Trigonal PdPbBr6 from first principles

This crystal was built from PdPbCl6 (R-3m; itself a constructed crystal) by replacing Cl by Br.

How was it computed?
The geometry is from r2SCAN+rVV10 (VASP, 450 eV cutoff) under symmetry constraints. Single-point runs followed with the hybrid HSE06 (VASP). Values from rev-vdW-DF2 (Quantum ESPRESSO) follow a separate relaxation.

Computing times, on virtual CPUs of a shared Intel Xeon server
Method | k-points | One run
r2SCAN+rVV10 (VASP) | 7×7×7 | not given
rev-vdW-DF2 (Quantum ESPRESSO) | 7×7×7 | 2.1 min on 8 CPUs
r2SCAN+rVV10 (VASP, second run) | 7×7×7 | not given
HSE06 (VASP) | 6×6×6 | not given
PBEsol+DMFT (w2dynamics) | 6×6×6 | not given
One run is the wall time to compute the 8-atom cell from scratch, at fixed geometry with those k-points, plus any analysis of its bands, orbitals and charges, which differs between methods. HSE06 (VASP) takes its exact exchange from every second k-point along each axis. DMFT's k-points and times are for primitive cells, which can have fewer atoms, and one run covers its bands and all the iterations of its loop.

A machine-learned potential finds that this structure, once disturbed, distorts and gains at least 33 meV per atom. Spin-orbit coupling is left out of the properties listed below, though the crystal holds Pb. The formation energy's elemental references include the Br2 molecule.

What does the calculation predict?
Method | Band gap (eV) | Formation energy (eV/atom) | Volume per atom (Å³) | Harmonic-mean hole mass (m_e)
r2SCAN+rVV10 | 0.30 | −0.754 | 31.87 | 0.40
HSE06 | 0.80 | n/a | n/a | n/a
rev-vdW-DF2 | 0.08 | −0.688 | 32.43 | n/a

In r2SCAN+rVV10 the gap is indirect; the valence edge is mainly Br p; the conduction edge is mainly Pd d and Br p. BEEF-vdW in the program VASP disagrees on the volume per atom, giving 36.67 Å³. Local-orbital LDA in the program SIESTA disagrees on the volume per atom, giving 28.44 Å³. Dynamical mean-field theory (PBEsol+DMFT in w2dynamics; U = 5.2 eV and J = 0.7 eV on Pd d; a static U of 3 eV on Br p) describes the paramagnet at 600 K. Such results depend on U and J, and some true Mott insulators stay metals. The paramagnet is a semimetal, or has a gap too narrow to survive at this temperature. It has no large unscreened d moment.

What is known of its stability?
At 0 K, local-orbital LDA in the program SIESTA finds it unstable, with imaginary vibration at the zone centre (down to 58i cm⁻¹).

Where are the atoms?
data_PdPbBr6
_symmetry_space_group_name_H-M 'R-3m'
_symmetry_Int_Tables_number 166
_cell_length_a 10.871
_cell_length_b 10.871
_cell_length_c 7.474
_cell_angle_alpha 90
_cell_angle_beta 90
_cell_angle_gamma 120
loop_
_atom_site_label
_atom_site_fract_x
_atom_site_fract_y
_atom_site_fract_z
Br1 0.2163 0.1081 0.3086
Pd1 0 0 0.5
Pb1 0 0 0